Relaxed structures: I4/mcm Hf2Si(101) on Pm-3m Cu3Au(100)

4 cells of Hf2Si(101) on 8 of Cu3Au(100), with [1-1-1] along [011]; the film is strained by +2.6% and −0.6% in the plane and −0.3% along its normal. The learned potential PET-MAD placed the film on the substrate, for up to three pairs of terminations. DFT then relaxed up to 6 Å on each side of the interface, with the rest of the substrate held and the rest of the film rigid, and the same atoms of each slab alone.

The interface (32 Au, 96 Cu, 48 Hf and 24 Si atoms), relaxed in r2SCAN+rVV10:
200
Lattice="3.726 3.726 0 -14.9038 14.9038 0 0 0 38.4" pbc="T T F"
Au -0.002 3.723 6.518
Au 3.724 3.723 6.518
Au -3.728 7.449 6.518
Au -0.002 7.449 6.518
Au -7.454 11.175 6.518
Au -3.728 11.175 6.518
Au -11.18 14.901 6.518
Au -7.454 14.901 6.518
Cu -1.863 5.586 6.655
Cu 1.864 5.586 6.655
Cu -5.588 9.312 6.655
Cu -1.863 9.312 6.655
Cu -9.314 13.038 6.655
Cu -5.588 13.038 6.655
Cu -13.04 16.764 6.655
Cu -9.314 16.764 6.655
Cu 0.003 1.861 8.376
Cu -1.863 3.723 8.376
Cu 1.863 3.723 8.376
Cu -3.723 5.587 8.376
Cu 0.003 5.587 8.376
Cu -5.589 7.449 8.376
Cu -1.863 7.449 8.376
Cu -7.449 9.313 8.376
Cu -3.723 9.313 8.376
Cu -9.315 11.175 8.376
Cu -5.589 11.175 8.376
Cu -11.175 13.039 8.376
Cu -7.449 13.039 8.376
Cu -13.041 14.901 8.376
Cu -9.315 14.901 8.376
Cu -11.175 16.765 8.376
Cu 1.862 1.862 10.226
Au -0.001 3.725 10.237
Au 3.725 3.726 10.237
Cu -1.864 5.588 10.226
Cu 1.862 5.588 10.226
Au -3.727 7.452 10.237
Au -0.001 7.452 10.237
Cu -5.59 9.314 10.226
Cu -1.864 9.314 10.226
Au -7.453 11.177 10.237
Au -3.727 11.177 10.237
Cu -9.316 13.04 10.226
Cu -5.59 13.04 10.226
Au -11.179 14.903 10.237
Au -7.453 14.903 10.237
Cu -9.316 16.766 10.226
Cu 0 1.863 12.078
Cu -1.863 3.726 12.078
Cu 1.863 3.726 12.078
Cu -3.726 5.589 12.078
Cu 0 5.589 12.078
Cu -5.589 7.452 12.078
Cu -1.863 7.452 12.078
Cu -7.452 9.315 12.078
Cu -3.726 9.315 12.078
Cu -9.315 11.178 12.078
Cu -5.589 11.178 12.078
Cu -11.178 13.041 12.078
Cu -7.452 13.041 12.078
Cu -13.041 14.904 12.078
Cu -9.315 14.904 12.078
Cu -11.178 16.767 12.078
Au 0 0 13.941
Cu -1.863 1.863 13.941
Cu 1.863 1.863 13.941
Au -3.726 3.726 13.941
Au 0 3.726 13.941
Cu -5.589 5.589 13.941
Cu -1.863 5.589 13.941
Au -7.452 7.452 13.941
Au -3.726 7.452 13.941
Cu -9.315 9.315 13.941
Cu -5.589 9.315 13.941
Au -11.178 11.178 13.941
Au -7.452 11.178 13.941
Cu -13.041 13.041 13.941
Cu -9.315 13.041 13.941
Au -11.178 14.904 13.941
Cu -11.168 12.989 15.746
Cu 0.023 1.832 15.795
Cu 1.837 3.688 15.802
Cu -1.788 3.819 15.797
Cu -3.685 5.635 15.772
Cu 0.038 5.612 15.824
Cu -1.833 7.4 15.8
Cu -5.606 7.463 15.822
Cu -7.464 9.287 15.825
Cu -3.795 9.273 15.812
Cu -9.303 11.181 15.823
Cu -5.567 11.172 15.754
Cu -7.4 13.108 15.819
Cu -13.143 14.815 15.805
Cu -9.279 14.941 15.811
Cu -11.25 16.745 15.793
Cu -1.78 1.913 17.433
Cu -1.893 9.273 17.396
Au -11.233 14.784 17.501
Au -3.58 3.917 17.639
Au -7.337 11.187 17.566
Cu -9.214 13.125 17.556
Cu -13.209 16.572 17.643
Cu -5.66 9.163 17.74
Au -3.857 11.136 17.694
Cu -9.417 16.694 17.716
Au 3.505 3.566 17.784
Au 0.097 3.704 17.763
Cu -1.647 5.733 17.808
Au -3.648 7.356 17.755
Cu -9.277 9.385 17.752
Au -11.171 11.318 17.787
Cu 0.49 5.753 19.325
Cu -5.66 6.942 19.327
Cu -9.063 11.416 19.333
Cu -11.402 16.36 19.386
Cu -13.182 14.712 19.51
Cu -0.44 1.715 19.553
Cu -1.787 3.954 19.592
Cu -1.579 7.997 19.555
Cu -3.891 9.24 19.551
Cu -5.825 10.996 19.566
Cu -7.34 13.142 19.551
Cu -10.89 13.379 19.58
Cu 0.667 3.836 20.622
Cu -3.692 6.877 20.612
Cu -8.653 9.44 20.61
Cu -9.36 16.114 20.589
Hf -5.923 8.653 21.25
Hf -1.16 5.898 21.314
Hf -11.498 18.033 21.282
Si -3.553 4.537 21.412
Hf -10.564 11.39 21.357
Si -9.202 13.748 21.38
Si 1.077 1.661 21.464
Si -4.531 10.949 21.533
Hf -1.608 2.493 21.932
Hf -2.461 9.061 21.915
Hf -7.222 11.761 21.908
Hf -11.8 14.639 21.881
Hf 0.807 3.948 23.299
Hf -3.824 6.761 23.284
Hf -8.531 9.513 23.293
Hf -9.431 16.047 23.27
Si -1.895 4.713 23.627
Si -6.566 7.486 23.628
Si -12.149 16.802 23.618
Si -7.507 13.976 23.659
Hf 0.289 0.628 23.978
Hf -0.603 7.167 23.977
Hf -5.309 9.926 23.987
Hf -9.95 12.722 23.978
Hf -2.533 8.989 25.242
Hf -11.85 14.575 25.235
Hf -1.602 2.475 25.251
Hf -7.203 11.765 25.257
Si -0.319 4.907 25.634
Si -4.978 7.693 25.635
Si -9.649 10.479 25.637
Si -10.569 17.007 25.624
Hf 1.629 2.846 26.005
Hf -3.03 5.645 26.007
Hf -7.69 8.433 26.009
Hf -8.629 14.956 26.01
Hf 0.285 0.617 27.274
Hf -0.647 7.137 27.274
Hf -5.304 9.932 27.274
Hf -9.962 12.726 27.274
Si 1.296 5.091 27.663
Si -3.362 7.885 27.663
Si -8.019 10.68 27.663
Si -12.677 13.474 27.663
Hf -1.137 3.787 28.048
Hf -5.794 6.582 28.048
Hf -6.726 13.102 28.048
Hf -11.383 15.896 28.048
Hf 1.631 2.852 29.302
Hf -3.026 5.647 29.302
Hf -7.684 8.441 29.302
Hf -8.615 14.962 29.302
Si -0.817 1.555 29.654
Si -1.748 8.076 29.654
Si -6.406 10.87 29.654
Si -11.063 13.665 29.654
Hf 0.19 6.022 30.089
Hf -4.467 8.816 30.089
Hf -9.125 11.61 30.089
Hf -13.782 14.405 30.089
Hf -1.225 3.769 31.238
Hf -5.883 6.563 31.238
Hf -6.814 13.084 31.238
Hf -11.472 15.878 31.238
Si 0.77 1.795 31.779
Si -3.888 4.589 31.779
Si -4.819 11.11 31.779
Si -9.477 13.904 31.779
Hf 2.104 4.14 31.94
Hf -2.553 6.934 31.94
Hf -7.211 9.729 31.94
Hf -11.868 12.523 31.94

The strained slab of I4/mcm Hf2Si(101) alone (48 Hf and 24 Si atoms), relaxed in r2SCAN+rVV10:
72
Lattice="3.726 3.726 0 -14.9038 14.9038 0 0 0 24" pbc="T T F"
Hf -1.028 5.724 6.703
Hf -5.69 8.523 6.704
Hf -10.343 11.313 6.703
Hf -11.279 17.838 6.704
Si 1.15 1.656 6.88
Si -3.507 4.449 6.879
Si -4.439 10.971 6.88
Si -9.096 13.764 6.879
Hf -1.54 2.458 7.406
Hf -2.472 8.98 7.404
Hf -7.129 11.773 7.406
Hf -11.787 14.568 7.404
Hf 0.791 3.93 8.552
Hf -3.867 6.724 8.55
Hf -8.524 9.519 8.552
Hf -9.456 16.039 8.55
Si -1.938 4.65 8.98
Si -6.595 7.444 8.981
Si -7.527 13.965 8.98
Si -12.184 16.759 8.981
Hf 0.282 0.554 9.331
Hf -0.65 7.074 9.33
Hf -5.307 9.869 9.331
Hf -9.965 12.663 9.33
Hf -1.6 2.43 10.604
Hf -2.531 8.95 10.604
Hf -7.189 11.745 10.604
Hf -11.846 14.539 10.604
Si -0.312 4.848 10.98
Si -4.97 7.643 10.98
Si -9.627 10.437 10.98
Si -10.558 16.957 10.98
Hf 1.645 2.813 11.358
Hf -3.013 5.607 11.357
Hf -7.67 8.402 11.358
Hf -8.602 14.922 11.357
Hf 0.294 0.58 12.62
Hf -0.638 7.1 12.62
Hf -5.295 9.895 12.62
Hf -9.953 12.689 12.62
Si 1.305 5.053 13.008
Si -3.353 7.848 13.008
Si -8.01 10.642 13.008
Si -12.668 13.437 13.008
Hf -1.127 3.75 13.394
Hf -5.785 6.545 13.394
Hf -6.716 13.065 13.394
Hf -11.374 15.859 13.394
Hf 1.64 2.815 14.648
Hf -3.017 5.609 14.648
Hf -7.675 8.404 14.648
Hf -8.606 14.924 14.648
Si -0.807 1.518 15
Si -1.739 8.038 15
Si -6.396 10.833 15
Si -11.054 13.627 15
Hf 0.199 5.984 15.435
Hf -4.458 8.779 15.435
Hf -9.115 11.573 15.435
Hf -13.773 14.368 15.435
Hf -1.216 3.732 16.584
Hf -5.873 6.526 16.584
Hf -6.805 13.047 16.584
Hf -11.462 15.841 16.584
Si 0.779 1.758 17.125
Si -3.878 4.552 17.125
Si -4.81 11.072 17.125
Si -9.467 13.867 17.125
Hf 2.113 4.103 17.285
Hf -2.544 6.897 17.285
Hf -7.201 9.691 17.285
Hf -11.859 12.486 17.285

The interface (32 Au, 96 Cu, 48 Hf and 24 Si atoms), relaxed in r2SCAN+rVV10:
200
Lattice="3.726 3.726 0 -14.9038 14.9038 0 0 0 40.32" pbc="T T F"
Cu -0.002 1.86 7.404
Cu -1.865 3.721 7.405
Cu 1.861 3.721 7.405
Cu -3.728 5.586 7.404
Cu -0.002 5.586 7.404
Cu -5.591 7.447 7.405
Cu -1.865 7.447 7.405
Cu -7.454 9.312 7.404
Cu -3.728 9.312 7.404
Cu -9.317 11.173 7.405
Cu -5.591 11.173 7.405
Cu -11.18 13.038 7.404
Cu -7.454 13.038 7.404
Cu -13.043 14.899 7.405
Cu -9.317 14.899 7.405
Cu -11.18 16.764 7.404
Cu 1.861 1.862 9.202
Au -0.001 3.726 9.21
Au 3.725 3.726 9.21
Cu -1.865 5.588 9.202
Cu 1.861 5.588 9.202
Au -3.727 7.452 9.21
Au -0.001 7.452 9.21
Cu -5.591 9.314 9.202
Cu -1.865 9.314 9.202
Au -7.453 11.178 9.21
Au -3.727 11.178 9.21
Cu -9.317 13.04 9.202
Cu -5.591 13.04 9.202
Au -11.179 14.903 9.21
Au -7.453 14.903 9.21
Cu -9.317 16.766 9.202
Cu -0.009 1.862 11.07
Cu -1.865 3.724 11.07
Cu 1.861 3.724 11.07
Cu -3.735 5.588 11.07
Cu -0.009 5.588 11.07
Cu -5.591 7.45 11.07
Cu -1.865 7.45 11.07
Cu -7.461 9.314 11.07
Cu -3.735 9.314 11.07
Cu -9.316 11.176 11.07
Cu -5.591 11.176 11.07
Cu -11.187 13.04 11.07
Cu -7.461 13.04 11.07
Cu -13.042 14.902 11.07
Cu -9.317 14.902 11.07
Cu -11.187 16.766 11.07
Au 0 0 12.922
Cu -1.863 1.863 12.922
Cu 1.863 1.863 12.922
Au -3.726 3.726 12.922
Au 0 3.726 12.922
Cu -5.589 5.589 12.922
Cu -1.863 5.589 12.922
Au -7.452 7.452 12.922
Au -3.726 7.452 12.922
Cu -9.315 9.315 12.922
Cu -5.589 9.315 12.922
Au -11.178 11.178 12.922
Au -7.452 11.178 12.922
Cu -13.041 13.041 12.922
Cu -9.315 13.041 12.922
Au -11.178 14.904 12.922
Cu 0 1.863 14.785
Cu -1.863 3.726 14.785
Cu 1.863 3.726 14.785
Cu -3.726 5.589 14.785
Cu 0 5.589 14.785
Cu -5.589 7.452 14.785
Cu -1.863 7.452 14.785
Cu -7.452 9.315 14.785
Cu -3.726 9.315 14.785
Cu -9.315 11.178 14.785
Cu -5.589 11.178 14.785
Cu -11.178 13.041 14.785
Cu -7.452 13.041 14.785
Cu -13.041 14.904 14.785
Cu -9.315 14.904 14.785
Cu -11.178 16.767 14.785
Cu -1.848 1.885 16.622
Cu -1.812 5.612 16.639
Cu -5.602 9.301 16.615
Au -7.426 11.194 16.639
Cu -9.328 13.049 16.613
Au -11.216 14.894 16.633
Au -7.451 14.856 16.588
Cu -9.351 16.723 16.604
Au -11.169 18.604 16.599
Cu 1.836 1.841 16.664
Au 0.001 3.72 16.664
Au -3.681 3.786 16.658
Cu -5.592 5.594 16.736
Au -3.716 7.441 16.656
Cu -9.29 9.306 16.722
Au -3.753 11.161 16.662
Cu -11.243 12.951 18.314
Cu 1.96 3.728 18.372
Cu -9.287 11.287 18.41
Cu -0.02 1.769 18.546
Cu 0.12 5.701 18.466
Cu -1.775 7.383 18.474
Cu -5.625 7.522 18.484
Cu -7.377 9.291 18.492
Cu -3.87 9.341 18.52
Cu -7.536 13.098 18.502
Cu -13.19 14.78 18.506
Cu -9.296 14.872 18.507
Cu -11.28 16.668 18.514
Cu -1.863 3.825 18.596
Cu -3.557 5.593 18.594
Cu -5.605 11.06 18.607
Cu -1.889 9.324 19.863
Cu -9.314 9.381 19.887
Au 0.195 3.772 20.111
Au -11.271 14.599 20.167
Cu -9.456 16.602 20.339
Cu -1.858 2.012 20.447
Au -3.651 7.505 20.389
Au -7.515 11.212 20.438
Au -10.945 11.445 20.4
Au 3.426 3.486 20.466
Cu -1.391 5.972 20.494
Cu -5.929 8.985 20.496
Au -3.726 4.741 21.385
Au -4.58 11.308 21.372
Cu 0.851 1.92 21.675
Cu -9.281 14.199 21.693
Hf -5.741 6.652 22.271
Hf -6.612 13.205 22.319
Hf -1.13 3.853 22.383
Hf -11.331 16.077 22.359
Si 0.209 6.196 22.474
Si -4.443 9.002 22.534
Si -9.049 11.904 22.532
Si -13.695 14.663 22.593
Hf -11.717 12.723 22.9
Hf 2.203 4.278 22.952
Hf -2.414 7.054 22.956
Hf -7.072 9.863 22.966
Hf 0.879 2.014 24.344
Hf -3.772 4.777 24.318
Hf -4.691 11.313 24.306
Hf -9.324 14.137 24.328
Si -2.763 9.252 24.633
Si -7.407 12.068 24.637
Si -1.833 2.744 24.701
Si -12.057 14.871 24.671
Hf -0.557 5.202 25.016
Hf -5.219 7.969 24.987
Hf -9.841 10.787 24.999
Hf -10.8 17.329 25.038
Hf 2.199 4.253 26.295
Hf -2.457 7.043 26.273
Hf -7.099 9.834 26.274
Hf -11.753 12.637 26.273
Si -0.244 2.959 26.678
Si -4.896 5.745 26.659
Si -5.814 12.268 26.66
Si -10.475 15.07 26.672
Hf -3.872 10.219 27.034
Hf -8.529 13.016 27.032
Hf -2.951 3.703 27.053
Hf -13.189 15.811 27.052
Hf -0.557 5.196 28.307
Hf -5.215 7.99 28.307
Hf -9.872 10.785 28.307
Hf -10.804 17.305 28.307
Si 1.385 3.149 28.695
Si -3.272 5.944 28.695
Si -7.93 8.738 28.695
Si -8.861 15.259 28.695
Hf -1.047 1.846 29.081
Hf -1.979 8.366 29.081
Hf -6.636 11.161 29.081
Hf -11.294 13.955 29.081
Hf -2.937 3.705 30.335
Hf -3.868 10.226 30.335
Hf -8.526 13.02 30.335
Hf -13.183 15.815 30.335
Si 2.999 3.34 30.687
Si -1.659 6.134 30.687
Si -6.316 8.929 30.687
Si -10.974 11.723 30.687
Hf 0.28 4.08 31.122
Hf -4.378 6.875 31.122
Hf -9.035 9.669 31.122
Hf -9.967 16.19 31.122
Hf -1.136 1.828 32.271
Hf -2.067 8.348 32.271
Hf -6.725 11.143 32.271
Hf -11.382 13.937 32.271
Si -0.072 6.374 32.812
Si -4.729 9.168 32.812
Si -9.387 11.963 32.812
Si -14.044 14.757 32.812
Hf 2.194 2.198 32.972
Hf -2.464 4.993 32.972
Hf -7.121 7.787 32.972
Hf -8.053 14.308 32.972
